Relaxed crystal structures

AsF (Cmce), relaxed in r2SCAN+rVV10:
{"group": "Cmce", "cell": {"a": 3.685, "b": 8.295, "c": 9.125}, "sites": [["As", "8f", 0, 0.2244, 0.1561], ["F", "8f", 0, 0.0602, 0.6423]]}

AsF (P31), relaxed in r2SCAN+rVV10:
{"group": "P3_1", "cell": {"a": 5.7, "c": 4.129}, "sites": [["As", "3a", 0.1629, 0.9251, 0.5], ["F", "3a", 0.4039, 0.1884, 0.2346]]}

AsF (P21), relaxed in r2SCAN+rVV10:
{"group": "P2_1", "cell": {"a": 5.406, "b": 3.723, "c": 8.076, "beta": 98.21}, "sites": [["As", "2a", 0.1554, -0.0535, 0.0093], ["As", "2a", 0.2482, 0, 0.3212], ["F", "2a", 0.4706, 0.3364, 0.2878], ["F", "2a", 0.017, 0.319, 0.3558]]}

AsF3 (Ama2), relaxed in r2SCAN+rVV10:
{"group": "Ama2", "cell": {"a": 7.501, "b": 8.063, "c": 4.05}, "sites": [["As", "4b", 0.25, 0.2469, 0], ["F", "4b", 0.25, 0.4254, 0.2452], ["F", "8c", 0.0832, 0.1527, 0.234]]}

AsF3 (Pnma), relaxed in r2SCAN+rVV10:
{"group": "Pnma", "cell": {"a": 7.153, "b": 7.582, "c": 4.511}, "sites": [["As", "4c", 0.0091, 0.25, 0.0258], ["F", "4c", 0.462, 0.25, 0.8548], ["F", "8d", 0.1556, 0.5844, 0.905]]}

AsF (P21), relaxed in r2SCAN+rVV10:
{"group": "P2_1", "cell": {"a": 6.212, "b": 3.683, "c": 10.143, "beta": 99.92}, "sites": [["As", "2a", 0.0977, -0.2167, 0.0683], ["As", "2a", 0.6051, 0.2868, 0.0664], ["As", "2a", 0.2268, 1, 0.4087], ["F", "2a", 0.3424, 0.256, 0.5491], ["F", "2a", -0.0118, 0.2651, 0.3826], ["F", "2a", 0.3556, 0.2664, 0.3036]]}

AsF (P21), relaxed in r2SCAN+rVV10:
{"group": "P2_1", "cell": {"a": 6.362, "b": 3.81, "c": 54.508, "beta": 91.31}, "sites": [["As", "2a", 0.0828, 0.0022, 0.0216], ["As", "2a", 0.583, 0.5022, 0.0216], ["As", "2a", 0.2513, 0.5022, 0.0451], ["As", "2a", 0.7513, 0.0022, 0.0451], ["As", "2a", 0.4168, 0.002, 0.0884], ["As", "2a", 0.9174, 0.5021, 0.0887], ["As", "2a", 0.5846, 0.5021, 0.1119], ["As", "2a", 0.0864, 0.0021, 0.1122], ["As", "2a", 0.7484, 0.0005, 0.1548], ["As", "2a", 0.2513, 0.5019, 0.1561], ["As", "2a", 0.9133, 0.5, 0.1787], ["As", "2a", 0.4245, 0.0019, 0.1797], ["As", "2a", 0.9563, 0.7204, 0.24], ["F", "2a", 0.0357, 0.9636, 0.2658], ["F", "2a", 0.7295, 0.977, 0.2351], ["F", "2a", 0.1077, 0.9829, 0.2211], ["As", "2a", 0.4568, 0.2183, 0.2714], ["F", "2a", 0.3681, 0.4773, 0.2467], ["F", "2a", 0.6849, 0.4687, 0.2755], ["F", "2a", 0.319, 0.4692, 0.2925], ["As", "2a", 0.4704, 0.7181, 0.3373], ["F", "2a", 0.5612, 0.9732, 0.362], ["F", "2a", 0.242, 0.9694, 0.3333], ["F", "2a", 0.6075, 0.9707, 0.3161], ["As", "2a", 0.974, 0.2181, 0.3691], ["F", "2a", 0.8833, 0.4728, 0.3444], ["F", "2a", 0.2023, 0.4697, 0.3731], ["F", "2a", 0.8366, 0.4708, 0.3903], ["As", "2a", 0.9889, 0.7179, 0.4351], ["F", "2a", 0.0796, 0.9726, 0.4599], ["F", "2a", 0.7606, 0.9695, 0.4312], ["F", "2a", 0.1262, 0.9706, 0.414], ["As", "2a", 0.4925, 0.2178, 0.467], ["F", "2a", 0.4018, 0.4726, 0.4423], ["F", "2a", 0.7209, 0.4695, 0.471], ["F", "2a", 0.3552, 0.4706, 0.4882]]}

AsF (P21), relaxed in r2SCAN+rVV10:
{"group": "P2_1", "cell": {"a": 7.393, "b": 4.552, "c": 39.09, "beta": 92.72}, "sites": [["As", "2a", 0.8824, 0.0649, 0.0302], ["As", "2a", 0.3827, 0.065, 0.0302], ["As", "2a", 0.1327, 0.4287, 0.031], ["As", "2a", 0.6328, 0.4292, 0.031], ["As", "2a", 0.1527, 0.9232, 0.1097], ["As", "2a", 0.6532, 0.9242, 0.1118], ["As", "2a", 0.4041, 0.5597, 0.1127], ["As", "2a", 0.9027, 0.5597, 0.1127], ["As", "2a", 0.168, 0.0557, 0.1707], ["As", "2a", 0.6685, 0.0627, 0.1728], ["As", "2a", 0.4165, 0.4231, 0.1739], ["As", "2a", 0.921, 0.4231, 0.1739], ["As", "2a", 0.1932, 0.858, 0.2723], ["F", "2a", 0.1905, 0.4866, 0.2615], ["F", "2a", 0.0139, 0.9429, 0.243], ["F", "2a", 0.3578, 0.9429, 0.243], ["As", "2a", 0.6916, 0.7562, 0.2661], ["F", "2a", 0.6939, 0.1314, 0.2752], ["F", "2a", 0.5307, 0.684, 0.2964], ["F", "2a", 0.8678, 0.6841, 0.2964], ["As", "2a", 0.2162, 0.2725, 0.3641], ["F", "2a", 0.2139, 0.6483, 0.355], ["F", "2a", 0.0389, 0.2003, 0.3339], ["F", "2a", 0.3783, 0.2003, 0.3339], ["As", "2a", 0.7151, 0.3356, 0.3601], ["F", "2a", 0.7173, 0.9592, 0.369], ["F", "2a", 0.5537, 0.4065, 0.3905], ["F", "2a", 0.8918, 0.4066, 0.3905], ["As", "2a", 0.2391, 0.8343, 0.4559], ["F", "2a", 0.2368, 0.4582, 0.4468], ["F", "2a", 0.0621, 0.906, 0.4256], ["F", "2a", 0.4009, 0.9059, 0.4256], ["As", "2a", 0.7382, 0.773, 0.4522], ["F", "2a", 0.7405, 0.1491, 0.4613], ["F", "2a", 0.5764, 0.7013, 0.4825], ["F", "2a", 0.9151, 0.7012, 0.4825]]}

AsF3 (Pna21), relaxed in r2SCAN+rVV10:
{"group": "Pna2_1", "cell": {"a": 6.732, "b": 5.004, "c": 7.13}, "sites": [["As", "4a", 0.2067, -0.0428, 0], ["F", "4a", 0.4395, 0.0907, 0.9472], ["F", "4a", 0.3118, 0.6777, 0.1102], ["F", "4a", 0.188, 0.1273, 0.2136]]}

AsF (P21), relaxed in r2SCAN+rVV10:
{"group": "P2_1", "cell": {"a": 4.774, "b": 7.233, "c": 38.207, "beta": 94.19}, "sites": [["As", "2a", 0.0921, -0.0002, 0.0311], ["As", "2a", 0.0926, 0.4996, 0.0312], ["As", "2a", 0.4443, 0.2496, 0.0311], ["As", "2a", 0.444, 0.7499, 0.0312], ["As", "2a", 0.9918, 0.25, 0.1148], ["As", "2a", 0.9935, 0.7493, 0.1148], ["As", "2a", 0.6415, -0.0007, 0.1148], ["As", "2a", 0.6395, 0.5, 0.1146], ["As", "2a", 0.1783, 0.2502, 0.1769], ["As", "2a", 0.1766, 0.7495, 0.1771], ["As", "2a", 0.529, -0.0009, 0.1768], ["As", "2a", 0.5297, 0.4999, 0.1769], ["As", "2a", 0.3208, 0.0824, 0.2648], ["F", "2a", 0.5205, 0.0016, 0.3015], ["F", "2a", 0.0978, 0.2045, 0.2906], ["F", "2a", 0.5412, 0.2713, 0.2594], ["As", "2a", 0.8366, 0.5973, 0.2811], ["F", "2a", 1.0393, 0.5234, 0.2481], ["F", "2a", 0.5858, 0.7045, 0.2524], ["F", "2a", 0.0237, 0.8054, 0.2875], ["As", "2a", 0.473, 0.5806, 0.3721], ["F", "2a", 0.3216, 0.5451, 0.3296], ["F", "2a", 0.7722, 0.6827, 0.3568], ["F", "2a", 0.3171, 0.7976, 0.3764], ["As", "2a", 0.9649, 0.0798, 0.3563], ["F", "2a", 0.8668, 0.0462, 0.399], ["F", "2a", 0.2842, 0.1804, 0.3714], ["F", "2a", 0.8034, 0.2963, 0.3518], ["As", "2a", 0.418, 0.0825, 0.4467], ["F", "2a", 0.5859, 0.0307, 0.4877], ["F", "2a", 0.1343, 0.1844, 0.4659], ["F", "2a", 0.5815, 0.2977, 0.4436], ["As", "2a", 0.9291, 0.5804, 0.4627], ["F", "2a", 0.0492, 0.5269, 0.4219], ["F", "2a", 0.6254, 0.6853, 0.4433], ["F", "2a", 0.1018, 0.7937, 0.4659]]}

AsF (P1), relaxed in r2SCAN+rVV10:
{"group": "P1", "cell": {"a": 6.278, "b": 7.176, "c": 30.623, "alpha": 90.9, "beta": 92.15, "gamma": 89.9}, "sites": [["As", "1a", 0.233, 0.108, 0.0221], ["As", "1a", 0.2337, 0.6078, 0.0221], ["As", "1a", 0.7349, 0.3574, 0.0214], ["As", "1a", 0.734, 0.8578, 0.0215], ["As", "1a", 0.5777, 0.1158, 0.1249], ["As", "1a", 0.5827, 0.6149, 0.1248], ["As", "1a", 0.0815, 0.3675, 0.1268], ["As", "1a", 0.0788, 0.865, 0.126], ["As", "1a", 0.9163, 0.1192, 0.1695], ["As", "1a", 0.9194, 0.6194, 0.1708], ["As", "1a", 0.4257, 0.3698, 0.17], ["As", "1a", 0.4226, 0.8668, 0.1695], ["As", "1a", 0.894, 0.1042, 0.9772], ["As", "1a", 0.8943, 0.6049, 0.9773], ["As", "1a", 0.3923, 0.3547, 0.9777], ["As", "1a", 0.3917, 0.8551, 0.9777], ["As", "1a", 0.547, 0.0964, 0.874], ["As", "1a", 0.5473, 0.5988, 0.8755], ["As", "1a", 0.0461, 0.343, 0.8733], ["As", "1a", 0.0469, 0.8478, 0.8718], ["As", "1a", 0.2106, 0.0951, 0.828], ["As", "1a", 0.2103, 0.5896, 0.8302], ["As", "1a", 0.7015, 0.3478, 0.8301], ["As", "1a", 0.7016, 0.8415, 0.8292], ["As", "1a", 0.0618, 0.0281, 0.2798], ["F", "1a", 0.2352, 0.9486, 0.3206], ["F", "1a", 0.2708, 0.1138, 0.2501], ["F", "1a", 0.0143, 0.2444, 0.3039], ["As", "1a", 0.5887, 0.5479, 0.2884], ["F", "1a", 0.3208, 0.5558, 0.2715], ["F", "1a", 0.5352, 0.6419, 0.3396], ["F", "1a", 0.6431, 0.7634, 0.2664], ["As", "1a", 0.5611, 0.0336, 0.3784], ["F", "1a", 0.807, 0.9873, 0.3556], ["F", "1a", 0.6774, 0.1582, 0.423], ["F", "1a", 0.5217, 0.2346, 0.3475], ["As", "1a", 0.1209, 0.5311, 0.3661], ["F", "1a", -0.1073, 0.4558, 0.3909], ["F", "1a", -0.0292, 0.6332, 0.3231], ["F", "1a", 0.137, 0.7384, 0.3962], ["As", "1a", 0.0728, 0.0414, 0.4529], ["F", "1a", 0.3265, 0.9831, 0.4736], ["F", "1a", 0.1779, 0.1511, 0.4075], ["F", "1a", 0.0642, 0.2515, 0.4823], ["As", "1a", 0.6597, 0.5421, 0.4638], ["F", "1a", 0.4079, 0.4873, 0.4411], ["F", "1a", 0.5522, 0.6606, 0.5086], ["F", "1a", 0.6785, 0.7486, 0.4346], ["As", "1a", 0.5886, 0.0485, 0.5496], ["F", "1a", 0.831, 0.9829, 0.528], ["F", "1a", 0.7165, 0.161, 0.5948], ["F", "1a", 0.5718, 0.2558, 0.5206], ["As", "1a", 0.1727, 0.546, 0.5387], ["F", "1a", -0.0743, 0.4976, 0.5602], ["F", "1a", 0.0553, 0.6597, 0.4934], ["F", "1a", 0.2022, 0.7562, 0.568], ["As", "1a", 0.1057, 0.0472, 0.6249], ["F", "1a", 0.3636, 1.0096, 0.6468], ["F", "1a", 0.1983, 0.1684, 0.5801], ["F", "1a", 0.0746, 0.25, 0.6564], ["As", "1a", 0.6692, 0.5478, 0.6357], ["F", "1a", 0.4319, 0.4649, 0.6116], ["F", "1a", 0.5349, 0.6538, 0.679], ["F", "1a", 0.6673, 0.7503, 0.6052], ["As", "1a", 0.6399, 0.0553, 0.721], ["F", "1a", 0.7914, 0.9609, 0.6803], ["F", "1a", 0.8678, 0.1223, 0.7515], ["F", "1a", 0.6087, 0.2735, 0.6975], ["As", "1a", 0.1678, 0.582, 0.7155], ["F", "1a", -0.0929, 0.586, 0.7331], ["F", "1a", 0.0896, 0.6585, 0.6635], ["F", "1a", 0.2224, 0.8072, 0.7344]]}

AsF (R-3m), relaxed in r2SCAN+rVV10:
{"group": "R-3m", "cell": {"a": 9.06, "c": 10.171}, "sites": [["As", "18h", 0.1395, 0.8605, 0.0582], ["F", "18h", 0.1056, 0.8944, 0.7202]]}

AsF (P-1), relaxed in r2SCAN+rVV10:
{"group": "P-1", "cell": {"a": 4.588, "b": 7.284, "c": 27.482, "alpha": 97.39, "beta": 90.83, "gamma": 90.37}, "sites": [["As", "2i", 0.0576, 0.3031, 0.3529], ["As", "2i", 0.057, 0.8039, 0.3549], ["As", "2i", 0.0721, 0.6531, 0.5594], ["As", "2i", 0.0756, 0.1525, 0.558], ["As", "2i", 0.137, 0.2556, 0.772], ["As", "2i", 0.2615, 0.1806, 0.926], ["As", "2i", 0.2509, 0.3238, 0.0675], ["As", "2i", 0.3638, 0.2226, 0.2], ["As", "2i", 0.4208, 0.0543, 0.3546], ["As", "2i", 0.4207, 0.5559, 0.3546], ["As", "2i", 0.4375, 0.4045, 0.5579], ["As", "2i", 0.4374, 0.9027, 0.5579], ["F", "2i", 0.0203, 0.8109, 0.9644], ["F", "2i", 0.0501, 0.273, 0.8335], ["F", "2i", 0.0384, 0.3722, 0.119], ["F", "2i", 0.0987, 0.567, 0.2391], ["F", "2i", 0.1259, 0.9182, 0.2436], ["F", "2i", 0.1362, 0.4005, 0.9501], ["F", "2i", 0.3724, 0.9471, 0.8156], ["F", "2i", 0.4081, 0.1346, 0.092], ["F", "2i", 0.4276, 0.6008, 0.8195], ["F", "2i", 0.4969, 0.2672, 0.2596], ["F", "2i", 0.4505, 0.732, 0.1044], ["F", "2i", 0.4752, 0.1669, 0.9782]]}
